Relaxed structures from a DFT study of the reaction NH3(g) → NH2* + H* (dissociative adsorption; NH2 goes to the Ga atom and H to the N atom) at two bonded surface atoms (bare Ga and bare N) on clean GaN(10-10), with one Sc atom in the nearest like top site that isn't bonded to the site

They can include metastable forms and reference structures, such as a clean host or a free molecule. Learned potentials proposed many of the starting structures, and made any amorphous part.

A slab (Ga47H16N48Sc), relaxed in r2SCAN+rVV10 with the first 48 atoms held:
112
Lattice="12.7076 0 0 0 10.3482 0 0 0 22.5" pbc="T T F"
H 0 4.658 6
H 3.177 4.658 6
H 6.354 4.658 6
H 9.531 4.658 6
H 0 9.832 6
H 3.177 9.832 6
H 6.354 9.832 6
H 9.531 9.832 6
H 0 2.281 6.529
H 3.177 2.281 6.529
H 6.354 2.281 6.529
H 9.531 2.281 6.529
H 0 7.455 6.529
H 3.177 7.455 6.529
H 6.354 7.455 6.529
H 9.531 7.455 6.529
Ga 0 0 7.483
Ga 3.177 0 7.483
Ga 6.354 0 7.483
Ga 9.531 0 7.483
N 0 1.949 7.483
N 3.177 1.949 7.483
N 6.354 1.949 7.483
N 9.531 1.949 7.483
Ga 0 5.174 7.483
Ga 3.177 5.174 7.483
Ga 6.354 5.174 7.483
Ga 9.531 5.174 7.483
N 0 7.123 7.483
N 3.177 7.123 7.483
N 6.354 7.123 7.483
N 9.531 7.123 7.483
Ga 1.589 2.587 8.4
Ga 4.765 2.587 8.4
Ga 7.942 2.587 8.4
Ga 11.119 2.587 8.4
N 1.589 4.536 8.4
N 4.765 4.536 8.4
N 7.942 4.536 8.4
N 11.119 4.536 8.4
Ga 1.589 7.761 8.4
Ga 4.765 7.761 8.4
Ga 7.942 7.761 8.4
Ga 11.119 7.761 8.4
N 1.589 9.71 8.4
N 4.765 9.71 8.4
N 7.942 9.71 8.4
N 11.119 9.71 8.4
N 1.589 1.924 10.223
N 4.756 1.929 10.219
N 7.942 1.921 10.215
N 11.128 1.929 10.219
Ga 1.588 5.13 10.243
Ga 4.763 5.129 10.248
Ga 7.942 5.132 10.246
Ga 11.122 5.129 10.248
N 1.588 7.095 10.219
N 4.765 7.095 10.222
N 7.942 7.098 10.221
N 11.12 7.095 10.222
Ga 1.589 10.312 10.241
Ga 4.765 10.315 10.242
Ga 7.942 10.307 10.245
Ga 11.119 10.315 10.242
Ga 0.018 2.592 11.14
Ga 3.159 2.592 11.14
Ga 6.352 2.582 11.095
Ga 9.533 2.582 11.095
Ga 0.003 7.749 11.109
Ga 3.174 7.749 11.109
Ga 6.353 7.762 11.104
Ga 9.532 7.762 11.104
N 0.003 4.53 11.167
N 3.174 4.53 11.167
N 6.354 4.519 11.164
N 9.531 4.52 11.164
N 0.001 9.686 11.155
N 3.176 9.686 11.155
N 6.352 9.697 11.164
N 9.533 9.697 11.164
N 3.216 1.907 12.985
N 6.372 1.901 12.986
N 9.513 1.901 12.987
N 12.669 1.907 12.985
N 0.022 7.08 13.015
N 3.155 7.08 13.015
N 6.353 7.079 12.994
N 9.531 7.079 12.994
Ga 3.209 10.317 13.046
Ga 12.676 10.317 13.046
Ga 0.036 5.103 13.09
Ga 3.141 5.103 13.09
Ga 6.352 5.136 13.085
Ga 9.533 5.136 13.085
Ga 6.356 10.303 13.088
Ga 9.529 10.303 13.088
Ga 4.79 2.734 13.597
Ga 7.942 2.734 13.628
Ga 11.094 2.734 13.597
Ga 4.76 7.888 13.632
Ga 7.942 7.897 13.633
Ga 11.125 7.888 13.632
Ga 1.588 7.958 13.645
N 1.588 4.393 13.882
N 4.758 4.522 13.891
N 7.942 4.523 13.896
N 11.126 4.522 13.891
N 4.767 9.68 13.896
N 7.942 9.686 13.898
N 11.118 9.679 13.895
N 1.588 9.772 13.902
Sc 1.588 2.479 14.13

A slab (Ga47H19N49Sc), relaxed in r2SCAN+rVV10 with the first 48 atoms held:
116
Lattice="12.7076 0 0 0 10.3482 0 0 0 22.5" pbc="T T F"
H 0 4.658 6
H 3.177 4.658 6
H 6.354 4.658 6
H 9.531 4.658 6
H 0 9.832 6
H 3.177 9.832 6
H 6.354 9.832 6
H 9.531 9.832 6
H 0 2.281 6.529
H 3.177 2.281 6.529
H 6.354 2.281 6.529
H 9.531 2.281 6.529
H 0 7.455 6.529
H 3.177 7.455 6.529
H 6.354 7.455 6.529
H 9.531 7.455 6.529
Ga 0 0 7.483
Ga 3.177 0 7.483
Ga 6.354 0 7.483
Ga 9.531 0 7.483
N 0 1.949 7.483
N 3.177 1.949 7.483
N 6.354 1.949 7.483
N 9.531 1.949 7.483
Ga 0 5.174 7.483
Ga 3.177 5.174 7.483
Ga 6.354 5.174 7.483
Ga 9.531 5.174 7.483
N 0 7.123 7.483
N 3.177 7.123 7.483
N 6.354 7.123 7.483
N 9.531 7.123 7.483
Ga 1.589 2.587 8.4
Ga 4.765 2.587 8.4
Ga 7.942 2.587 8.4
Ga 11.119 2.587 8.4
N 1.589 4.536 8.4
N 4.765 4.536 8.4
N 7.942 4.536 8.4
N 11.119 4.536 8.4
Ga 1.589 7.761 8.4
Ga 4.765 7.761 8.4
Ga 7.942 7.761 8.4
Ga 11.119 7.761 8.4
N 1.589 9.71 8.4
N 4.765 9.71 8.4
N 7.942 9.71 8.4
N 11.119 9.71 8.4
N 1.589 1.925 10.223
N 4.756 1.928 10.218
N 7.942 1.92 10.213
N 11.129 1.928 10.218
Ga 1.588 5.13 10.245
Ga 4.763 5.136 10.245
Ga 7.942 5.138 10.24
Ga 11.122 5.136 10.245
N 1.589 7.094 10.217
N 4.772 7.099 10.224
N 7.942 7.097 10.218
N 11.113 7.099 10.224
Ga 1.589 10.312 10.241
Ga 4.768 10.311 10.243
Ga 7.942 10.303 10.245
Ga 11.116 10.311 10.243
Ga 0.016 2.592 11.136
Ga 3.161 2.592 11.136
Ga 6.352 2.575 11.091
Ga 9.533 2.575 11.091
Ga 0 7.748 11.103
Ga 3.177 7.748 11.103
Ga 6.368 7.763 11.127
Ga 9.516 7.764 11.127
N 0.001 4.531 11.171
N 3.176 4.531 11.171
N 6.357 4.514 11.161
N 9.528 4.514 11.161
N 0.001 9.686 11.155
N 3.176 9.686 11.155
N 6.354 9.7 11.165
N 9.531 9.7 11.165
N 3.22 1.91 12.982
N 6.374 1.902 12.985
N 9.511 1.903 12.985
N 12.665 1.91 12.982
N 0.026 7.081 13.01
N 3.151 7.081 13.01
N 6.363 7.087 12.991
N 9.522 7.087 12.991
Ga 3.215 10.318 13.045
Ga 12.67 10.318 13.045
Ga 0.036 5.106 13.094
Ga 3.141 5.106 13.094
Ga 6.343 5.148 13.054
Ga 9.541 5.148 13.054
Ga 6.38 10.289 13.092
Ga 9.504 10.29 13.092
Ga 4.794 2.737 13.592
Ga 7.942 2.73 13.622
Ga 11.091 2.738 13.591
Ga 4.765 7.888 13.605
Ga 11.12 7.888 13.605
Ga 1.589 7.967 13.636
Ga 7.942 7.848 13.847
N 1.588 4.394 13.89
N 4.766 4.527 13.901
N 7.942 4.53 13.914
N 11.119 4.527 13.901
N 4.772 9.678 13.894
N 7.942 9.689 13.928
N 11.112 9.678 13.894
N 1.588 9.781 13.903
Sc 1.589 2.473 14.118
H 7.942 5.796 15.261
N 7.943 6.793 15.6
H 7.124 6.956 16.177
H 8.763 6.954 16.175

A slab (Ga47H19N49Sc), relaxed in r2SCAN+rVV10 with the first 48 atoms held:
116
Lattice="12.7076 0 0 0 10.3482 0 0 0 22.5" pbc="T T F"
H 0 4.658 6
H 3.177 4.658 6
H 6.354 4.658 6
H 9.531 4.658 6
H 0 9.832 6
H 3.177 9.832 6
H 6.354 9.832 6
H 9.531 9.832 6
H 0 2.281 6.529
H 3.177 2.281 6.529
H 6.354 2.281 6.529
H 9.531 2.281 6.529
H 0 7.455 6.529
H 3.177 7.455 6.529
H 6.354 7.455 6.529
H 9.531 7.455 6.529
Ga 0 0 7.483
Ga 3.177 0 7.483
Ga 6.354 0 7.483
Ga 9.531 0 7.483
N 0 1.949 7.483
N 3.177 1.949 7.483
N 6.354 1.949 7.483
N 9.531 1.949 7.483
Ga 0 5.174 7.483
Ga 3.177 5.174 7.483
Ga 6.354 5.174 7.483
Ga 9.531 5.174 7.483
N 0 7.123 7.483
N 3.177 7.123 7.483
N 6.354 7.123 7.483
N 9.531 7.123 7.483
Ga 1.589 2.587 8.4
Ga 4.765 2.587 8.4
Ga 7.942 2.587 8.4
Ga 11.119 2.587 8.4
N 1.589 4.536 8.4
N 4.765 4.536 8.4
N 7.942 4.536 8.4
N 11.119 4.536 8.4
Ga 1.589 7.761 8.4
Ga 4.765 7.761 8.4
Ga 7.942 7.761 8.4
Ga 11.119 7.761 8.4
N 1.589 9.71 8.4
N 4.765 9.71 8.4
N 7.942 9.71 8.4
N 11.119 9.71 8.4
N 1.589 1.924 10.222
N 4.757 1.929 10.22
N 7.942 1.921 10.215
N 11.128 1.93 10.22
Ga 1.588 5.128 10.245
Ga 4.762 5.127 10.248
Ga 7.942 5.132 10.246
Ga 11.123 5.127 10.248
N 1.588 7.095 10.218
N 4.767 7.095 10.219
N 7.942 7.098 10.221
N 11.118 7.095 10.219
Ga 1.588 10.314 10.24
Ga 4.765 10.317 10.242
Ga 7.942 10.307 10.247
Ga 11.12 10.317 10.243
Ga 0.019 2.587 11.146
Ga 3.158 2.588 11.144
Ga 6.352 2.583 11.096
Ga 9.533 2.583 11.096
Ga -0.001 7.752 11.101
Ga 3.177 7.751 11.101
Ga 6.353 7.762 11.102
Ga 9.532 7.762 11.102
N 0.003 4.526 11.167
N 3.174 4.526 11.167
N 6.354 4.52 11.165
N 9.53 4.52 11.165
N 0.002 9.688 11.159
N 3.175 9.688 11.158
N 6.351 9.697 11.168
N 9.534 9.697 11.168
N 3.209 1.906 12.99
N 6.373 1.902 12.987
N 9.512 1.902 12.988
N 12.676 1.906 12.992
N 0.004 7.081 12.996
N 3.173 7.081 12.996
N 6.353 7.081 12.994
N 9.531 7.081 12.993
Ga 3.201 10.317 13.049
Ga 0.03 5.11 13.089
Ga 3.147 5.11 13.089
Ga 6.351 5.136 13.085
Ga 9.533 5.136 13.085
Ga 6.355 10.306 13.092
Ga 9.53 10.306 13.092
Ga 12.684 10.318 13.052
Ga 4.786 2.73 13.596
Ga 7.942 2.737 13.626
Ga 11.099 2.73 13.597
Ga 1.588 7.91 13.622
Ga 4.763 7.897 13.628
Ga 7.942 7.899 13.631
Ga 11.121 7.896 13.627
N 1.589 4.486 13.918
N 4.761 4.518 13.892
N 7.942 4.526 13.898
N 11.123 4.519 13.891
N 1.589 9.717 13.906
N 4.763 9.688 13.91
N 7.942 9.688 13.904
N 11.121 9.687 13.909
Sc 1.591 2.55 14.149
H 1.618 0.392 15.606
N 1.647 1.308 16.102
H 0.865 1.337 16.748
H 2.491 1.322 16.665

A slab (Ga47H19N49Sc), relaxed in r2SCAN+rVV10 with the first 48 atoms held:
116
Lattice="12.7076 0 0 0 10.3482 0 0 0 22.5" pbc="T T F"
H 0 4.658 6
H 3.177 4.658 6
H 6.354 4.658 6
H 9.531 4.658 6
H 0 9.832 6
H 3.177 9.832 6
H 6.354 9.832 6
H 9.531 9.832 6
H 0 2.281 6.529
H 3.177 2.281 6.529
H 6.354 2.281 6.529
H 9.531 2.281 6.529
H 0 7.455 6.529
H 3.177 7.455 6.529
H 6.354 7.455 6.529
H 9.531 7.455 6.529
Ga 0 0 7.483
Ga 3.177 0 7.483
Ga 6.354 0 7.483
Ga 9.531 0 7.483
N 0 1.949 7.483
N 3.177 1.949 7.483
N 6.354 1.949 7.483
N 9.531 1.949 7.483
Ga 0 5.174 7.483
Ga 3.177 5.174 7.483
Ga 6.354 5.174 7.483
Ga 9.531 5.174 7.483
N 0 7.123 7.483
N 3.177 7.123 7.483
N 6.354 7.123 7.483
N 9.531 7.123 7.483
Ga 1.589 2.587 8.4
Ga 4.765 2.587 8.4
Ga 7.942 2.587 8.4
Ga 11.119 2.587 8.4
N 1.589 4.536 8.4
N 4.765 4.536 8.4
N 7.942 4.536 8.4
N 11.119 4.536 8.4
Ga 1.589 7.761 8.4
Ga 4.765 7.761 8.4
Ga 7.942 7.761 8.4
Ga 11.119 7.761 8.4
N 1.589 9.71 8.4
N 4.765 9.71 8.4
N 7.942 9.71 8.4
N 11.119 9.71 8.4
N 1.598 1.928 10.225
N 4.755 1.929 10.217
N 7.934 1.925 10.216
N 11.129 1.928 10.216
Ga 1.593 5.126 10.246
Ga 4.762 5.125 10.248
Ga 7.939 5.128 10.247
Ga 11.122 5.129 10.247
N 1.589 7.094 10.218
N 4.764 7.094 10.22
N 7.943 7.096 10.22
N 11.12 7.096 10.223
Ga 1.59 10.319 10.24
Ga 4.763 10.321 10.236
Ga 7.943 10.313 10.242
Ga 11.12 10.315 10.242
Ga 0.021 2.592 11.13
Ga 6.334 2.585 11.117
Ga 9.53 2.581 11.086
Ga 0.004 7.749 11.106
Ga 3.175 7.743 11.107
Ga 6.352 7.753 11.099
Ga 9.531 7.762 11.101
Ga 3.176 2.593 11.167
N 0.003 4.53 11.167
N 3.176 4.532 11.17
N 6.352 4.523 11.166
N 9.531 4.52 11.165
N 0.003 9.686 11.157
N 3.18 9.682 11.156
N 6.349 9.69 11.157
N 9.53 9.698 11.166
N 3.228 1.916 12.993
N 6.363 1.907 12.978
N 9.517 1.901 12.978
N 12.659 1.905 12.972
N 0.022 7.084 13.014
N 3.159 7.082 13.015
N 6.351 7.08 12.993
N 9.529 7.082 12.994
Ga 3.202 10.332 13.027
Ga 6.367 10.312 13.048
Ga 12.675 10.317 13.047
Ga 0.04 5.106 13.088
Ga 3.167 5.086 13.097
Ga 6.325 5.121 13.09
Ga 9.528 5.137 13.084
Ga 9.528 10.306 13.089
Ga 7.939 2.735 13.593
Ga 11.093 2.741 13.587
Ga 4.76 7.884 13.629
Ga 7.939 7.9 13.627
Ga 11.124 7.889 13.627
Ga 1.592 7.959 13.64
Ga 4.797 2.678 13.82
N 1.591 4.401 13.884
N 4.759 4.521 13.926
N 7.937 4.521 13.892
N 11.126 4.528 13.892
N 4.772 9.687 13.914
N 7.935 9.692 13.907
N 11.116 9.68 13.902
N 1.593 9.775 13.911
Sc 1.583 2.48 14.095
H 4.843 0.606 15.249
N 4.93 1.599 15.595
H 5.852 1.71 16.008
H 4.258 1.775 16.334
